Relaxed surfaces of ZrFeSi2 (Pbam)

Miller indices refer to the conventional cell with roughly a = 9.0 Å, b = 9.9 Å, c = 7.8 Å. A slab's termination, or an adsorbate's site, needn't be the most stable one. Unless it was free, the lattice is the bulk crystal's, which may come from another functional.

A (010) slab (24 Fe, 48 Si and 24 Zr atoms, net moment 1.1 μB), relaxed in r2SCAN:
96
Lattice="7.8207 0 0 0 9.07 0 0 0 34.6069" pbc="T T F"
Fe 1.997 4.637 7.771
Zr 1.865 7.578 8.043
Zr 5.915 7.617 8.063
Si 7.793 5.692 8.496
Si 7.802 0.357 8.574
Si 3.891 5.799 8.657
Si 3.892 0.218 8.875
Si 2.658 2.839 9.123
Zr 7.784 3.02 9.183
Si 5.002 3.042 9.361
Fe 5.844 5.294 9.845
Fe 1.92 0.702 9.918
Fe 5.875 0.781 9.904
Fe 1.952 5.392 10.022
Zr 7.802 7.543 10.644
Si 2.737 7.614 10.648
Si 5.086 7.6 10.657
Si 3.941 4.861 11.161
Si 7.781 4.871 11.187
Si 7.818 1.139 11.311
Si 3.909 1.002 11.393
Zr 1.947 2.968 11.878
Zr 5.886 2.958 11.944
Fe 1.914 0.001 12.444
Fe 5.903 0 12.44
Zr 1.945 6.1 12.863
Zr 5.883 6.094 12.881
Si 0.002 7.926 13.435
Si 3.911 8.063 13.405
Si 0.008 4.182 13.54
Si 3.915 4.167 13.601
Zr 0.005 1.531 14.139
Si 2.746 1.523 14.157
Si 5.077 1.507 14.179
Fe 1.96 8.313 14.833
Fe 5.868 8.31 14.837
Fe 1.956 3.783 14.859
Fe 5.874 3.782 14.868
Si 2.745 6.021 15.529
Si 5.077 6.024 15.529
Zr 0.001 6.06 15.539
Si 0.004 8.718 16.131
Si 3.914 8.714 16.099
Si 0.005 3.399 16.265
Si 3.913 3.543 16.305
Zr 1.941 1.566 16.823
Zr 5.889 1.565 16.825
Fe 1.919 4.531 17.307
Fe 5.904 4.532 17.308
Zr 1.937 7.495 17.752
Zr 5.886 7.494 17.755
Si 3.91 5.525 18.295
Si 0.001 5.662 18.337
Si 0.003 0.342 18.46
Si 3.914 0.343 18.499
Zr 0.005 2.996 19.061
Si 2.752 3.046 19.073
Si 5.077 3.039 19.068
Fe 1.96 0.761 19.744
Fe 5.868 0.753 19.75
Fe 1.955 5.292 19.749
Fe 5.866 5.287 19.752
Zr 0.001 7.526 20.444
Si 2.753 7.569 20.415
Si 5.075 7.557 20.432
Si 3.908 4.889 21.003
Si 0 4.879 21.052
Si 3.916 1.009 21.192
Si 0 1.139 21.155
Zr 1.939 2.967 21.737
Zr 5.879 2.966 21.746
Fe 1.918 0.004 22.137
Fe 5.907 9.067 22.144
Zr 1.939 6.109 22.665
Zr 5.881 6.099 22.712
Si 3.911 8.067 23.2
Si 0.007 7.933 23.257
Si 0.031 4.205 23.406
Si 3.879 4.219 23.442
Zr 0.006 1.535 23.949
Si 2.717 1.481 23.957
Si 5.089 1.467 23.954
Fe 5.86 3.715 24.585
Fe 1.968 3.769 24.739
Fe 1.939 8.297 24.665
Fe 5.904 8.348 24.652
Si 2.791 6.033 25.283
Zr 0.064 6.07 25.404
Si 5.162 6.196 25.434
Si 3.925 8.901 25.687
Si 3.91 3.276 25.956
Si 0.01 8.744 26.012
Si 0.016 3.391 26.103
Zr 1.899 1.479 26.539
Zr 5.95 1.513 26.556
Fe 5.795 4.407 26.851

A (010) slab (24 Fe, 48 Si and 24 Zr atoms), relaxed in r2SCAN with the first 52 atoms held:
96
Lattice="7.8207 0 0 0 9.07 0 0 0 34.1598" pbc="T T F"
Fe 1.922 0 11.944
Fe 5.898 0 11.944
Zr 1.935 6.103 12.42
Zr 5.886 6.103 12.42
Si 3.91 8.072 12.936
Si 0 7.944 12.972
Si 0 4.188 13.116
Si 3.91 4.187 13.161
Zr 0 1.536 13.709
Si 2.744 1.491 13.724
Si 5.076 1.491 13.724
Fe 1.955 3.776 14.425
Fe 5.865 3.776 14.425
Fe 1.955 8.311 14.375
Fe 5.865 8.311 14.375
Si 2.744 6.026 15.076
Si 5.076 6.026 15.076
Zr 0 6.071 15.091
Si 3.91 8.722 15.639
Si 0 8.723 15.684
Si 0 3.409 15.828
Si 3.91 3.537 15.864
Zr 1.935 1.568 16.38
Zr 5.886 1.568 16.38
Fe 1.922 4.535 16.856
Fe 5.898 4.535 16.856
Zr 1.936 7.5 17.303
Zr 5.884 7.5 17.303
Si 3.91 5.535 17.849
Si 0 5.659 17.884
Si 0 0.34 18.016
Si 3.91 0.343 18.058
Zr 0 2.988 18.619
Si 2.748 3.051 18.627
Si 5.073 3.051 18.627
Fe 1.957 0.765 19.304
Fe 5.864 0.765 19.304
Fe 1.957 5.3 19.299
Fe 5.864 5.3 19.299
Zr 0 7.523 19.985
Si 2.748 7.586 19.976
Si 5.073 7.586 19.976
Si 3.91 4.878 20.545
Si 0 4.875 20.588
Si 0 1.124 20.72
Si 3.91 1 20.754
Zr 1.936 2.965 21.3
Zr 5.884 2.965 21.3
Fe 1.922 0 21.747
Fe 5.898 0 21.747
Zr 1.935 6.103 22.223
Zr 5.886 6.103 22.223
Zr 1.845 7.542 7.581
Zr 5.975 7.542 7.581
Si 0 0.347 8.089
Si 0 5.664 8.12
Si 3.91 5.895 8.333
Si 3.91 0.123 8.401
Zr 0 3 8.756
Si 2.731 3.026 8.863
Si 5.089 3.026 8.863
Fe 1.937 0.744 9.426
Fe 5.884 0.744 9.426
Fe 1.966 5.315 9.439
Fe 5.855 5.315 9.439
Zr 0 7.558 10.189
Si 2.729 7.58 10.176
Si 5.091 7.58 10.176
Si 3.91 4.805 10.69
Si 0 4.879 10.73
Si 3.91 1.04 10.874
Si 0 1.145 10.853
Zr 1.922 2.96 11.493
Zr 5.898 2.96 11.494
Si 3.91 8.065 22.733
Si 0 7.946 22.807
Si 0 4.215 22.927
Si 3.91 4.207 22.957
Si 2.734 1.472 23.519
Si 5.087 1.472 23.519
Zr 0 1.564 23.537
Fe 1.96 3.724 24.182
Fe 5.86 3.724 24.182
Fe 1.919 8.346 24.183
Fe 5.901 8.346 24.183
Si 2.723 6.229 24.945
Si 5.098 6.229 24.945
Zr 0 6.02 24.972
Si 3.91 8.79 25.25
Si 0 8.707 25.534
Si 3.91 3.231 25.644
Si 0 3.359 25.836
Zr 1.895 1.435 26.118
Zr 5.926 1.435 26.118
Fe 2.064 4.502 26.392
Fe 5.755 4.501 26.392
